Relaxed crystal structures

IrPt5Sn2 (I4mm), relaxed in r2SCAN:
{"group": "I4mm", "cell": {"a": 4.001, "c": 16.228}, "sites": [["Sn", "2a", 0, 0, 0.125], ["Sn", "2a", 0, 0, 0.8674], ["Ir", "2a", 0, 0, 0.3762], ["Pt", "2a", 0, 0, 0.6169], ["Pt", "4b", 0, 0.5, -0.0055], ["Pt", "4b", 0, 0.5, 0.2477]]}

Pt3Sn (I4/mmm), relaxed in r2SCAN:
{"group": "I4/mmm", "cell": {"a": 4.017, "c": 16.243}, "sites": [["Pt", "4c", 0, 0.5, 0], ["Pt", "4d", 0, 0.5, 0.25], ["Pt", "4e", 0, 0, 0.1206], ["Sn", "4e", 0, 0, 0.3702]]}

Pt5AuSn2 (I4mm), relaxed in r2SCAN:
{"group": "I4mm", "cell": {"a": 5.783, "c": 23.892}, "sites": [["Au", "2a", 0, 0, 0], ["Au", "2a", 0, 0, 0.1667], ["Pt", "2a", 0, 0, 0.3316], ["Au", "2a", 0, 0, 0.4979], ["Pt", "2a", 0, 0, 0.6662], ["Pt", "2a", 0, 0, 0.8332], ["Sn", "4b", 0, 0.5, -0.0013], ["Sn", "4b", 0, 0.5, 0.1668], ["Sn", "4b", 0, 0.5, 0.3321], ["Pt", "8c", 0.252, 0.252, 0.0829], ["Pt", "8c", 0.252, 0.252, 0.2494], ["Pt", "8c", 0.2504, 0.2504, 0.4154]]}

RhPt5Sn2 (I4mm), relaxed in r2SCAN:
{"group": "I4mm", "cell": {"a": 5.635, "c": 24.293}, "sites": [["Rh", "2a", 0, 0, 0.0004], ["Rh", "2a", 0, 0, 0.1665], ["Pt", "2a", 0, 0, 0.3335], ["Rh", "2a", 0, 0, 0.5], ["Pt", "2a", 0, 0, 0.6664], ["Pt", "2a", 0, 0, 0.8337], ["Sn", "4b", 0, 0.5, 0.0006], ["Sn", "4b", 0, 0.5, 0.1659], ["Sn", "4b", 0, 0.5, 0.3338], ["Pt", "8c", 0.2496, 0.2496, 0.0828], ["Pt", "8c", 0.2496, 0.2496, 0.2495], ["Pt", "8c", 0.2501, 0.2501, 0.418]]}

IrPtSnP (I4mm), relaxed in r2SCAN:
{"group": "I4mm", "cell": {"a": 3.96, "c": 21.389}, "sites": [["Sn", "2a", 0, 0, -0.012], ["Sn", "2a", 0, 0, 0.598], ["Pt", "4b", 0, 0.5, 0.1908], ["P", "2a", 0, 0, 0.2476], ["P", "2a", 0, 0, 0.3528], ["Ir", "4b", 0, 0.5, 0.4028]]}

Rh3Ir2Sn2P (I4mm), relaxed in r2SCAN:
{"group": "I4mm", "cell": {"a": 3.947, "c": 37.817}, "sites": [["P", "2a", 0, 0, 0], ["Ir", "4b", 0, 0.5, 0.0289], ["Sn", "2a", 0, 0, 0.5771], ["Rh", "4b", 0, 0.5, 0.1264], ["Sn", "2a", 0, 0, 0.6742], ["Rh", "4b", 0, 0.5, 0.222], ["Sn", "2a", 0, 0, 0.7708], ["Rh", "4b", 0, 0.5, 0.3166], ["Sn", "2a", 0, 0, 0.3632], ["Ir", "4b", 0, 0.5, 0.4119], ["P", "2a", 0, 0, 0.9407]]}

PdPt5Sn2 (I4mm), relaxed in r2SCAN:
{"group": "I4mm", "cell": {"a": 5.681, "c": 24.154}, "sites": [["Pd", "2a", 0, 0, 0.0008], ["Pd", "2a", 0, 0, 0.167], ["Pt", "2a", 0, 0, 0.3331], ["Pd", "2a", 0, 0, 0.5], ["Pt", "2a", 0, 0, 0.6669], ["Pt", "2a", 0, 0, 0.8343], ["Sn", "4b", 0, 0.5, 0.0005], ["Sn", "4b", 0, 0.5, 0.1668], ["Sn", "4b", 0, 0.5, 0.3338], ["Pt", "8c", 0.2502, 0.2502, 0.0836], ["Pt", "8c", 0.2504, 0.2504, 0.2502], ["Pt", "8c", 0.2499, 0.2499, 0.4173]]}
